Relaxed structures from a DFT study of Ni(EtCp)2 adsorbed on Si-terminated NiSi2(111)

They can include metastable forms and reference structures, such as a clean host or a free molecule. Learned potentials proposed many of the starting structures, and made any amorphous part.

A slab (C14H18Ni49Si96), relaxed in rev-vdW-DF2 with the first 72 atoms held:
177
Lattice="13.3188 0 0 -6.6594 11.5344 0 0 0 30" pbc="T T F"
Si 2.22 0 6
Si 8.879 0 6
Si -1.11 1.922 6
Si 5.549 1.922 6
Si 2.22 3.845 6
Si 8.879 3.845 6
Si -1.11 5.767 6
Si 5.55 5.767 6
Si -4.44 7.69 6
Si 2.22 7.69 6
Si -1.11 9.612 6
Si 5.55 9.612 6
Ni 4.44 0 6.785
Ni 11.099 0 6.785
Ni 1.11 1.922 6.785
Ni 7.769 1.922 6.785
Ni -2.22 3.845 6.785
Ni 4.44 3.845 6.785
Ni 1.11 5.767 6.785
Ni 7.769 5.767 6.785
Ni -2.22 7.69 6.785
Ni 4.44 7.69 6.785
Ni -5.549 9.612 6.785
Ni 1.11 9.612 6.785
Si 0 0 7.57
Si 6.659 0 7.57
Si 3.33 1.922 7.57
Si 9.989 1.922 7.57
Si 0 3.845 7.57
Si 6.659 3.845 7.57
Si -3.33 5.767 7.57
Si 3.33 5.767 7.57
Si 0 7.69 7.57
Si 6.659 7.69 7.57
Si -3.33 9.612 7.57
Si 3.33 9.612 7.57
Si 4.44 0 9.139
Si 11.099 0 9.139
Si 1.11 1.922 9.139
Si 7.769 1.922 9.139
Si -2.22 3.845 9.139
Si 4.44 3.845 9.139
Si 1.11 5.767 9.139
Si 7.769 5.767 9.139
Si -2.22 7.69 9.139
Si 4.44 7.69 9.139
Si -5.549 9.612 9.139
Si 1.11 9.612 9.139
Ni 0 0 9.924
Ni 6.659 0 9.924
Ni 3.33 1.922 9.924
Ni 9.989 1.922 9.924
Ni 0 3.845 9.924
Ni 6.659 3.845 9.924
Ni -3.33 5.767 9.924
Ni 3.33 5.767 9.924
Ni 0 7.69 9.924
Ni 6.659 7.69 9.924
Ni -3.33 9.612 9.924
Ni 3.33 9.612 9.924
Si 2.22 0 10.709
Si 8.879 0 10.709
Si -1.11 1.922 10.709
Si 5.549 1.922 10.709
Si 2.22 3.845 10.709
Si 8.879 3.845 10.709
Si -1.11 5.767 10.709
Si 5.55 5.767 10.709
Si -4.44 7.69 10.709
Si 2.22 7.69 10.709
Si -1.11 9.612 10.709
Si 5.55 9.612 10.709
Si 0.004 0.009 12.278
Si 6.666 0.012 12.277
Si 3.335 1.932 12.279
Si 9.995 1.933 12.274
Si 0.009 3.848 12.275
Si 6.666 3.859 12.276
Si -3.323 5.774 12.277
Si 3.333 5.776 12.274
Si 0.007 7.698 12.278
Si 6.66 7.699 12.277
Si -3.325 9.622 12.28
Si 3.328 9.621 12.275
Ni 2.223 0.008 13.068
Ni 8.885 0.012 13.069
Ni -1.108 1.929 13.072
Ni 5.557 1.937 13.063
Ni 2.226 3.853 13.073
Ni 8.886 3.85 13.07
Ni -1.099 5.767 13.06
Ni 5.547 5.777 13.07
Ni -4.439 7.695 13.061
Ni 2.224 7.693 13.071
Ni -1.103 9.622 13.063
Ni 5.544 9.62 13.062
Si 4.444 0.008 13.836
Si 7.767 5.77 13.85
Si -2.215 7.692 13.824
Si -5.553 9.616 13.832
Si 11.099 0.004 13.858
Si 1.111 1.927 13.858
Si 7.771 1.928 13.857
Si -2.215 3.849 13.857
Si 4.443 3.85 13.86
Si 1.113 5.768 13.861
Si 4.438 7.696 13.859
Si 1.115 9.617 13.852
Si 8.883 0.015 15.448
Si 5.554 1.931 15.442
Si 8.888 3.853 15.448
Si -1.098 5.772 15.438
Si 8.878 7.689 15.449
Si 5.548 9.62 15.44
Si 2.219 0.013 15.462
Si -1.104 1.926 15.454
Si 2.229 3.85 15.456
Si 5.548 5.781 15.451
Si 2.217 7.693 15.454
Si -1.088 9.621 15.455
Ni 4.448 0.012 16.125
Ni -2.205 7.691 16.105
Ni 7.762 9.614 16.119
Ni 11.103 0.007 16.171
Ni 1.112 1.934 16.169
Ni 7.773 1.934 16.169
Ni -2.213 3.853 16.168
Ni 4.446 3.852 16.172
Ni 1.115 5.771 16.174
Ni 7.764 5.77 16.16
Ni 4.44 7.7 16.172
Ni 1.127 9.624 16.161
Si 6.655 0.006 16.903
Si 3.34 1.915 16.913
Si 9.994 1.933 16.904
Si 0.004 3.851 16.895
Si 6.664 3.855 16.887
Si -3.33 5.794 16.88
Si 3.333 5.775 16.908
Si -0.01 7.707 16.917
Si 6.668 7.708 16.907
Si -3.318 9.609 16.884
Si 3.333 9.622 16.892
Si -6.649 11.526 16.912
C -3.412 9.599 18.87
H -4.277 10.252 19.066
H -1.604 5.859 19.151
H 8.925 7.577 19.347
C -3.514 8.217 19.442
C -2.143 10.034 19.525
H -1.773 11.059 19.511
C -2.234 7.746 19.852
C -1.37 8.905 19.89
C -1.842 6.327 20.127
H -0.323 8.915 20.186
H 7.144 9.188 20.174
H -2.721 5.779 20.505
H 0.261 6.608 20.629
H 5.666 8.542 20.908
C -0.645 6.157 21.061
C 6.61 9.059 21.128
H -0.434 5.09 21.217
Ni -2.864 9.056 21.258
H 6.36 10.059 21.512
H 7.614 7.24 21.754
H -0.829 6.621 22.041
H -4.769 11.046 21.96
C 7.44 8.262 22.134
C -4.171 10.242 22.382
C -4.559 8.876 22.499
C -2.832 10.367 22.885
H -2.247 11.283 22.905
H 6.86 8.133 23.067
C -3.45 8.169 23.108
H -3.435 7.101 23.316
C -2.407 9.088 23.368
H -1.438 8.861 23.804

A slab (C14H18Ni49Si96, net moment 0.4 μB), relaxed in rev-vdW-DF2 with the first 72 atoms held:
177
Lattice="13.3188 0 0 -6.6594 11.5344 0 0 0 30" pbc="T T F"
Si 2.22 0 6
Si 8.879 0 6
Si -1.11 1.922 6
Si 5.549 1.922 6
Si 2.22 3.845 6
Si 8.879 3.845 6
Si -1.11 5.767 6
Si 5.55 5.767 6
Si -4.44 7.69 6
Si 2.22 7.69 6
Si -1.11 9.612 6
Si 5.55 9.612 6
Ni 4.44 0 6.785
Ni 11.099 0 6.785
Ni 1.11 1.922 6.785
Ni 7.769 1.922 6.785
Ni -2.22 3.845 6.785
Ni 4.44 3.845 6.785
Ni 1.11 5.767 6.785
Ni 7.769 5.767 6.785
Ni -2.22 7.69 6.785
Ni 4.44 7.69 6.785
Ni -5.549 9.612 6.785
Ni 1.11 9.612 6.785
Si 0 0 7.57
Si 6.659 0 7.57
Si 3.33 1.922 7.57
Si 9.989 1.922 7.57
Si 0 3.845 7.57
Si 6.659 3.845 7.57
Si -3.33 5.767 7.57
Si 3.33 5.767 7.57
Si 0 7.69 7.57
Si 6.659 7.69 7.57
Si -3.33 9.612 7.57
Si 3.33 9.612 7.57
Si 4.44 0 9.139
Si 11.099 0 9.139
Si 1.11 1.922 9.139
Si 7.769 1.922 9.139
Si -2.22 3.845 9.139
Si 4.44 3.845 9.139
Si 1.11 5.767 9.139
Si 7.769 5.767 9.139
Si -2.22 7.69 9.139
Si 4.44 7.69 9.139
Si -5.549 9.612 9.139
Si 1.11 9.612 9.139
Ni 0 0 9.924
Ni 6.659 0 9.924
Ni 3.33 1.922 9.924
Ni 9.989 1.922 9.924
Ni 0 3.845 9.924
Ni 6.659 3.845 9.924
Ni -3.33 5.767 9.924
Ni 3.33 5.767 9.924
Ni 0 7.69 9.924
Ni 6.659 7.69 9.924
Ni -3.33 9.612 9.924
Ni 3.33 9.612 9.924
Si 2.22 0 10.709
Si 8.879 0 10.709
Si -1.11 1.922 10.709
Si 5.549 1.922 10.709
Si 2.22 3.845 10.709
Si 8.879 3.845 10.709
Si -1.11 5.767 10.709
Si 5.55 5.767 10.709
Si -4.44 7.69 10.709
Si 2.22 7.69 10.709
Si -1.11 9.612 10.709
Si 5.55 9.612 10.709
Si 0.01 0.017 12.276
Si 6.666 0.006 12.275
Si 3.336 1.932 12.279
Si 9.996 1.933 12.274
Si 0.004 3.855 12.279
Si 6.667 3.853 12.277
Si -3.332 5.778 12.275
Si 3.335 5.775 12.279
Si 0.001 7.7 12.276
Si 6.666 7.701 12.277
Si -3.327 9.623 12.274
Si 3.337 9.625 12.277
Ni 2.227 0.008 13.074
Ni 8.886 0.012 13.069
Ni -1.108 1.933 13.074
Ni 5.558 1.925 13.064
Ni 8.885 3.85 13.07
Ni 2.223 3.852 13.069
Ni -1.116 5.776 13.061
Ni 5.557 5.774 13.063
Ni -4.436 7.702 13.072
Ni 2.222 7.7 13.059
Ni -1.112 9.62 13.069
Ni 5.56 9.63 13.058
Si 4.444 3.848 13.839
Si 1.106 5.774 13.829
Si 4.446 7.7 13.82
Si 1.108 9.619 13.847
Si 4.443 0.005 13.86
Si 11.104 0.006 13.857
Si 1.112 1.927 13.859
Si 7.772 1.927 13.858
Si -2.22 3.851 13.86
Si 7.774 5.771 13.854
Si -2.222 7.694 13.858
Si -5.547 9.62 13.862
Si 8.888 0.011 15.447
Si 5.556 1.93 15.443
Si -1.113 5.778 15.439
Si 2.217 7.706 15.445
Si -1.111 9.617 15.449
Si 5.563 9.624 15.435
Si 2.229 0.013 15.456
Si -1.105 1.938 15.455
Si 8.883 3.849 15.451
Si 2.22 3.85 15.464
Si 5.573 5.775 15.454
Si -4.444 7.705 15.455
Ni 4.45 3.849 16.129
Ni 1.101 5.783 16.114
Ni 4.455 7.705 16.101
Ni 4.446 0.011 16.172
Ni 11.106 0.008 16.169
Ni 1.112 1.928 16.171
Ni 7.774 1.929 16.17
Ni -2.216 3.856 16.173
Ni 7.785 5.774 16.165
Ni -2.221 7.698 16.17
Ni -5.546 9.625 16.176
Ni 1.107 9.627 16.155
Si 0.003 0.012 16.892
Si 6.665 0.006 16.891
Si 3.341 1.948 16.916
Si 9.995 1.929 16.907
Si 0.012 3.871 16.912
Si 6.654 3.855 16.907
Si -3.327 5.777 16.893
Si 3.343 5.792 16.881
Si 0.006 7.69 16.902
Si 6.644 7.69 16.923
Si -3.326 9.623 16.907
Si 3.334 9.598 16.867
C 3.209 5.784 18.862
H 2.421 5.03 19.022
H 1.963 7.661 19.29
C 2.911 7.139 19.43
H 4.879 9.643 19.404
H 4.99 4.527 19.552
C 4.494 5.497 19.567
H 2.403 10.014 19.656
C 4.098 7.751 19.918
H 0.338 5.888 20.029
C 5.094 6.705 19.992
H 6.117 6.83 20.344
C 4.334 9.192 20.257
C 3.07 10.002 20.532
H -1.235 6.35 20.702
H 3.325 11.046 20.763
C -0.252 5.929 20.957
H 5.025 9.246 21.115
H -0.412 4.896 21.3
Ni 3.561 6.339 21.275
H 2.508 9.588 21.383
H 0.519 7.822 21.683
H 1.849 4.136 21.815
C 0.438 6.777 22.026
C 2.336 4.981 22.294
C 1.798 6.294 22.439
H 4.334 4.13 22.878
C 3.655 4.979 22.859
H -0.197 6.813 22.931
C 2.792 7.088 23.131
C 3.917 6.277 23.405
H 2.68 8.139 23.389
H 4.833 6.588 23.9

A slab (C14H18Ni49Si96, net moment 0.4 μB), relaxed in rev-vdW-DF2 with the first 72 atoms held:
177
Lattice="13.3188 0 0 -6.6594 11.5344 0 0 0 30" pbc="T T F"
Si 2.22 0 6
Si 8.879 0 6
Si -1.11 1.922 6
Si 5.549 1.922 6
Si 2.22 3.845 6
Si 8.879 3.845 6
Si -1.11 5.767 6
Si 5.55 5.767 6
Si -4.44 7.69 6
Si 2.22 7.69 6
Si -1.11 9.612 6
Si 5.55 9.612 6
Ni 4.44 0 6.785
Ni 11.099 0 6.785
Ni 1.11 1.922 6.785
Ni 7.769 1.922 6.785
Ni -2.22 3.845 6.785
Ni 4.44 3.845 6.785
Ni 1.11 5.767 6.785
Ni 7.769 5.767 6.785
Ni -2.22 7.69 6.785
Ni 4.44 7.69 6.785
Ni -5.549 9.612 6.785
Ni 1.11 9.612 6.785
Si 0 0 7.57
Si 6.659 0 7.57
Si 3.33 1.922 7.57
Si 9.989 1.922 7.57
Si 0 3.845 7.57
Si 6.659 3.845 7.57
Si -3.33 5.767 7.57
Si 3.33 5.767 7.57
Si 0 7.69 7.57
Si 6.659 7.69 7.57
Si -3.33 9.612 7.57
Si 3.33 9.612 7.57
Si 4.44 0 9.139
Si 11.099 0 9.139
Si 1.11 1.922 9.139
Si 7.769 1.922 9.139
Si -2.22 3.845 9.139
Si 4.44 3.845 9.139
Si 1.11 5.767 9.139
Si 7.769 5.767 9.139
Si -2.22 7.69 9.139
Si 4.44 7.69 9.139
Si -5.549 9.612 9.139
Si 1.11 9.612 9.139
Ni 0 0 9.924
Ni 6.659 0 9.924
Ni 3.33 1.922 9.924
Ni 9.989 1.922 9.924
Ni 0 3.845 9.924
Ni 6.659 3.845 9.924
Ni -3.33 5.767 9.924
Ni 3.33 5.767 9.924
Ni 0 7.69 9.924
Ni 6.659 7.69 9.924
Ni -3.33 9.612 9.924
Ni 3.33 9.612 9.924
Si 2.22 0 10.709
Si 8.879 0 10.709
Si -1.11 1.922 10.709
Si 5.549 1.922 10.709
Si 2.22 3.845 10.709
Si 8.879 3.845 10.709
Si -1.11 5.767 10.709
Si 5.55 5.767 10.709
Si -4.44 7.69 10.709
Si 2.22 7.69 10.709
Si -1.11 9.612 10.709
Si 5.55 9.612 10.709
Si 0.005 0.011 12.279
Si 6.662 0.011 12.277
Si 3.334 1.931 12.274
Si 9.995 1.935 12.277
Si 6.667 3.849 12.275
Si 0.008 3.859 12.276
Si -3.325 5.779 12.274
Si 3.336 5.774 12.277
Si 0.002 7.7 12.277
Si 6.665 7.698 12.278
Si -3.333 9.622 12.275
Si 3.335 9.622 12.28
Ni 2.223 0.01 13.073
Ni 8.883 0.011 13.063
Ni -1.102 1.937 13.063
Ni 5.549 1.929 13.071
Ni 2.228 3.849 13.071
Ni 8.886 3.857 13.068
Ni -1.109 5.777 13.07
Ni 5.558 5.767 13.063
Ni -4.436 7.695 13.072
Ni 2.223 7.694 13.062
Ni -1.117 9.622 13.059
Ni 5.554 9.62 13.068
Si 11.103 0.009 13.835
Si 4.444 7.69 13.832
Si 1.107 9.618 13.823
Si 4.438 0.004 13.861
Si 1.111 1.929 13.86
Si 7.77 1.93 13.851
Si 4.444 3.847 13.859
Si -2.216 3.85 13.857
Si 1.112 5.768 13.851
Si 7.772 5.77 13.859
Si -2.22 7.696 13.858
Si -5.548 9.616 13.858
Si -1.106 1.932 15.441
Si 8.888 3.858 15.448
Si -1.108 5.782 15.448
Si 5.555 5.772 15.441
Si -1.116 9.626 15.437
Si 2.216 0.013 15.456
Si 8.874 0.024 15.455
Si 5.551 1.924 15.452
Si 2.231 3.853 15.451
Si -4.442 7.697 15.454
Si 2.217 7.69 15.45
Si 5.559 9.619 15.462
Ni 11.103 0.015 16.123
Ni 4.443 7.687 16.12
Ni 1.099 9.627 16.104
Ni 4.438 0.008 16.174
Ni 1.111 1.934 16.172
Ni 7.769 1.945 16.159
Ni -2.213 3.856 16.169
Ni 4.446 3.852 16.172
Ni 1.112 5.767 16.161
Ni 7.771 5.776 16.172
Ni -2.219 7.701 16.169
Ni -5.542 9.621 16.169
Si 6.676 0.002 16.914
Si 13.305 0.007 16.915
Si 3.332 1.931 16.908
Si 9.994 1.924 16.9
Si 0.004 3.855 16.887
Si 6.665 3.854 16.891
Si -3.325 5.778 16.905
Si 3.339 5.787 16.908
Si 0.02 7.706 16.884
Si 6.644 7.697 16.914
Si -3.329 9.621 16.895
Si 3.316 9.621 16.883
C 3.347 9.558 18.869
H 4.345 9.135 19.068
H -0.78 9.21 19.186
H 2.082 7.712 19.384
H 10.462 0.185 19.465
C 2.202 8.794 19.46
C 3.099 10.889 19.5
C 1.161 9.679 19.868
C 1.736 11.004 19.875
H 7.887 0.389 20.158
H 4.404 6.983 20.249
C -0.263 9.318 20.159
H -1.094 11.304 20.502
H 6.094 6.542 20.551
H -0.291 8.315 20.617
H 5.864 8.988 20.878
C 5.183 6.935 21.024
C -1.02 10.333 21.014
H -2.045 9.984 21.201
Ni 2.635 9.817 21.254
C 5.449 8.307 21.643
H 4.86 6.208 21.784
H -0.526 10.491 21.985
C 4.253 8.957 22.279
H 6.243 8.212 22.407
H 4.875 11.106 22.424
H 2.767 7.288 22.532
C 4.126 10.341 22.619
C 3.022 8.335 22.678
C 2.179 9.317 23.304
C 2.857 10.556 23.265
H 2.485 11.509 23.63
H 1.185 9.135 23.706

A slab (C14H18Ni49Si96, net moment 0.4 μB), relaxed in rev-vdW-DF2 with the first 72 atoms held:
177
Lattice="13.3188 0 0 -6.6594 11.5344 0 0 0 30" pbc="T T F"
Si 2.22 0 6
Si 8.879 0 6
Si -1.11 1.922 6
Si 5.549 1.922 6
Si 2.22 3.845 6
Si 8.879 3.845 6
Si -1.11 5.767 6
Si 5.55 5.767 6
Si -4.44 7.69 6
Si 2.22 7.69 6
Si -1.11 9.612 6
Si 5.55 9.612 6
Ni 4.44 0 6.785
Ni 11.099 0 6.785
Ni 1.11 1.922 6.785
Ni 7.769 1.922 6.785
Ni -2.22 3.845 6.785
Ni 4.44 3.845 6.785
Ni 1.11 5.767 6.785
Ni 7.769 5.767 6.785
Ni -2.22 7.69 6.785
Ni 4.44 7.69 6.785
Ni -5.549 9.612 6.785
Ni 1.11 9.612 6.785
Si 0 0 7.57
Si 6.659 0 7.57
Si 3.33 1.922 7.57
Si 9.989 1.922 7.57
Si 0 3.845 7.57
Si 6.659 3.845 7.57
Si -3.33 5.767 7.57
Si 3.33 5.767 7.57
Si 0 7.69 7.57
Si 6.659 7.69 7.57
Si -3.33 9.612 7.57
Si 3.33 9.612 7.57
Si 4.44 0 9.139
Si 11.099 0 9.139
Si 1.11 1.922 9.139
Si 7.769 1.922 9.139
Si -2.22 3.845 9.139
Si 4.44 3.845 9.139
Si 1.11 5.767 9.139
Si 7.769 5.767 9.139
Si -2.22 7.69 9.139
Si 4.44 7.69 9.139
Si -5.549 9.612 9.139
Si 1.11 9.612 9.139
Ni 0 0 9.924
Ni 6.659 0 9.924
Ni 3.33 1.922 9.924
Ni 9.989 1.922 9.924
Ni 0 3.845 9.924
Ni 6.659 3.845 9.924
Ni -3.33 5.767 9.924
Ni 3.33 5.767 9.924
Ni 0 7.69 9.924
Ni 6.659 7.69 9.924
Ni -3.33 9.612 9.924
Ni 3.33 9.612 9.924
Si 2.22 0 10.709
Si 8.879 0 10.709
Si -1.11 1.922 10.709
Si 5.549 1.922 10.709
Si 2.22 3.845 10.709
Si 8.879 3.845 10.709
Si -1.11 5.767 10.709
Si 5.55 5.767 10.709
Si -4.44 7.69 10.709
Si 2.22 7.69 10.709
Si -1.11 9.612 10.709
Si 5.55 9.612 10.709
Si 0.004 0.009 12.274
Si 6.666 0.007 12.277
Si 3.331 1.932 12.277
Si 9.996 1.931 12.277
Si -0.002 3.854 12.275
Si 6.664 3.855 12.28
Si -3.323 5.78 12.277
Si 3.333 5.778 12.278
Si 0.006 7.7 12.274
Si 6.665 7.7 12.279
Si -3.322 9.627 12.276
Si 3.339 9.616 12.276
Ni 2.219 0.01 13.07
Ni 8.89 0 13.06
Ni -1.106 1.926 13.071
Ni 5.551 1.928 13.062
Ni 2.213 3.854 13.061
Ni 8.886 3.855 13.062
Ni -1.105 5.779 13.069
Ni 5.553 5.776 13.067
Ni -4.431 7.706 13.062
Ni 2.221 7.697 13.073
Ni -1.102 9.618 13.071
Ni 5.556 9.621 13.074
Si 7.775 1.924 13.825
Si 4.436 3.849 13.828
Si 7.775 5.777 13.832
Si 4.439 0.003 13.851
Si 11.102 0.002 13.862
Si 1.108 1.929 13.858
Si -2.215 3.85 13.853
Si 1.11 5.772 13.859
Si -2.218 7.697 13.858
Si 4.441 7.695 13.858
Si -5.546 9.618 13.86
Si 1.115 9.617 13.86
Si 8.892 0.004 15.438
Si 5.548 1.921 15.449
Si 2.216 3.854 15.438
Si -1.107 5.783 15.449
Si -4.434 7.701 15.44
Si -1.1 9.622 15.45
Si 2.22 0.015 15.45
Si 12.206 1.926 15.453
Si 8.901 3.854 15.454
Si 5.548 5.781 15.461
Si 2.226 7.693 15.455
Si 5.559 9.617 15.456
Ni 7.785 1.923 16.107
Ni 4.43 3.848 16.113
Ni 7.779 5.781 16.118
Ni 4.437 0.003 16.161
Ni 11.103 0.005 16.175
Ni 1.109 1.933 16.169
Ni -2.204 3.856 16.162
Ni 1.113 5.776 16.172
Ni -2.216 7.703 16.17
Ni 4.442 7.702 16.17
Ni -5.542 9.621 16.172
Ni 1.117 9.622 16.172
Si 0.004 0.008 16.906
Si 6.665 0.031 16.884
Si 3.338 1.942 16.905
Si 9.976 1.938 16.921
Si 6.67 3.842 16.873
Si 0.002 3.855 16.889
Si -3.335 5.775 16.899
Si 3.34 5.759 16.914
Si 0.005 7.702 16.907
Si 6.672 7.683 16.913
Si -3.324 9.624 16.889
Si 3.335 9.618 16.897
C 6.564 3.881 18.853
H 5.766 4.626 19.01
H 8.262 0.052 19.441
H 5.35 2.012 19.377
C 6.299 2.543 19.469
C 7.865 4.203 19.512
H 8.352 5.176 19.454
H -0.851 11.218 19.826
C 7.506 1.957 19.94
C 8.494 3.012 19.951
H 6.074 6.636 20.207
C 7.762 0.527 20.308
H 9.53 2.908 20.27
H 4.503 7.441 20.361
H 4.142 5.018 20.697
C -0.147 11.263 20.671
C 5.259 6.864 20.912
H 0.119 10.229 20.93
H 8.496 0.497 21.131
Ni 7.007 3.421 21.264
H 5.989 0.177 21.53
C 4.646 5.591 21.496
H 5.669 7.512 21.7
C 5.622 4.694 22.203
H 3.844 5.867 22.205
H 4.487 2.766 22.38
H 7.462 5.955 22.468
C 5.394 3.331 22.586
C 6.953 5.009 22.631
C 6.55 2.836 23.286
C 7.511 3.872 23.314
H 6.665 1.836 23.695
H 8.506 3.818 23.746
